Relaxed structures: P4/nmm BaHBr(001) on P42/mnm TiO2(100)

2 cells of BaHBr(001) on 3 of TiO2(100), with [100] along [010]; the film is strained by +1.5% and −1.8% in the plane and +0.4% along its normal. The learned potential PET-MAD placed the film on the substrate, for up to three pairs of terminations. DFT then relaxed up to 6 Å on each side of the interface, with the rest of the substrate held and the rest of the film rigid, and the same atoms of each slab alone.

The interface (12 Ba, 12 Br, 12 H, 48 O and 24 Ti atoms), relaxed in r2SCAN+rVV10:
108
Lattice="0 4.5875 0 -8.8722 0 0 0 0 53.76" pbc="T T F"
O -5.917 1.715 7.168
O -2.959 1.715 7.168
O -0.002 1.715 7.168
Ti -7.397 2.211 8.143
Ti -4.44 2.211 8.143
Ti -1.482 2.211 8.143
O -8.87 3.413 8.925
O -5.912 3.413 8.925
O -2.955 3.413 8.925
O -7.392 1.005 9.511
O -4.435 1.005 9.511
O -1.478 1.005 9.511
Ti -5.925 4.555 10.384
Ti -2.967 4.555 10.384
Ti -0.01 4.555 10.384
O -7.394 3.74 11.279
O -4.437 3.74 11.279
O -1.479 3.74 11.279
O -5.914 1.45 11.793
O -2.957 1.45 11.793
O 0.001 1.45 11.793
Ti -7.394 2.294 12.698
Ti -4.436 2.294 12.698
Ti -1.479 2.294 12.698
O -5.915 3.192 13.596
O -2.957 3.192 13.596
O 0 3.192 13.596
O -7.394 0.898 14.094
O -4.436 0.898 14.094
O -1.479 0.898 14.094
Ti -5.915 0 14.992
Ti -2.957 0 14.992
Ti 0 0 14.992
O -7.394 3.689 15.89
O -4.436 3.689 15.89
O -1.479 3.689 15.89
O -5.915 1.396 16.387
O -2.957 1.396 16.387
O 0 1.396 16.387
Ti -7.394 2.294 17.285
Ti -4.436 2.294 17.285
Ti -1.479 2.294 17.285
O -5.915 3.192 18.183
O -2.957 3.192 18.183
O 0 3.192 18.183
O -7.394 0.898 18.681
O -4.436 0.898 18.681
O -1.479 0.898 18.681
Ti -5.915 0 19.579
Ti -2.957 0 19.579
Ti 0 0 19.579
O -7.4 3.718 20.466
O -4.43 3.718 20.466
O -1.479 3.737 20.481
O -5.915 1.405 21.002
O -2.938 1.442 21.014
O -0.019 1.442 21.014
Ti -7.42 2.261 21.856
Ti -4.409 2.262 21.856
Ti -1.478 2.304 21.986
O -5.915 3.299 22.652
O -8.869 3.323 22.787
O -2.961 3.323 22.787
O -7.41 1.108 23.34
O -4.42 1.108 23.34
O -1.479 1.097 23.397
Ti -5.915 4.522 23.967
Ti -8.841 4.533 24.223
Ti -2.99 4.533 24.222
O -7.301 3.887 25.018
O -4.529 3.887 25.018
O -1.479 3.944 25.147
Br -8.335 1.509 26.717
Br -3.499 1.509 26.719
Ba -5.917 3.768 27.642
Ba -1.481 3.795 27.945
H -5.917 1.492 29.108
H -8.062 3.782 29.24
H -3.772 3.782 29.241
H -1.48 1.504 29.339
Ba -8.105 1.495 30.669
Ba -3.729 1.496 30.669
Br -5.917 3.792 31.765
Br -1.481 3.792 31.765
Br -8.135 1.498 34.063
Br -3.699 1.498 34.063
Ba -5.917 3.792 35.164
Ba -1.481 3.792 35.164
H -5.917 1.498 36.596
H -1.481 1.498 36.596
H -8.135 3.792 36.596
H -3.699 3.792 36.596
Ba -8.135 1.498 38.029
Ba -3.699 1.498 38.029
Br -5.917 3.792 39.129
Br -1.481 3.792 39.129
Br -8.135 1.498 41.428
Br -3.699 1.498 41.428
Ba -5.922 3.794 42.512
Ba -1.486 3.794 42.512
H -5.921 1.498 43.934
H -1.485 1.498 43.934
H -8.139 3.79 43.939
H -3.702 3.79 43.939
Ba -8.137 1.501 45.353
Ba -3.701 1.501 45.353
Br -5.92 3.795 46.528
Br -1.484 3.795 46.528

The strained slab of P4/nmm BaHBr(001) alone (12 Ba, 12 Br and 12 H atoms), relaxed in r2SCAN+rVV10:
36
Lattice="0 4.5875 0 -8.8722 0 0 0 0 33.6" pbc="T T F"
Br -8.138 1.553 6.872
Br -3.701 1.554 6.866
Ba -5.92 3.85 8.042
Ba -1.484 3.849 8.041
H -5.92 1.552 9.46
H -1.485 1.551 9.459
H -8.139 3.847 9.464
H -3.703 3.846 9.463
Ba -8.137 1.558 10.885
Ba -3.701 1.555 10.888
Br -5.918 3.845 11.971
Br -1.482 3.845 11.971
Br -8.136 1.552 14.27
Br -3.7 1.552 14.27
Ba -5.918 3.845 15.37
Ba -1.482 3.845 15.37
H -5.918 1.552 16.803
H -1.482 1.552 16.803
H -8.136 3.845 16.803
H -3.7 3.845 16.803
Ba -8.136 1.552 18.235
Ba -3.7 1.552 18.235
Br -5.918 3.845 19.336
Br -1.482 3.845 19.336
Br -8.136 1.552 21.634
Br -3.7 1.552 21.634
Ba -5.923 3.848 22.719
Ba -1.486 3.848 22.719
H -5.922 1.552 24.14
H -1.486 1.552 24.14
H -8.139 3.843 24.145
H -3.703 3.843 24.145
Ba -8.138 1.554 25.559
Ba -3.702 1.554 25.559
Br -5.921 3.848 26.734
Br -1.484 3.848 26.734
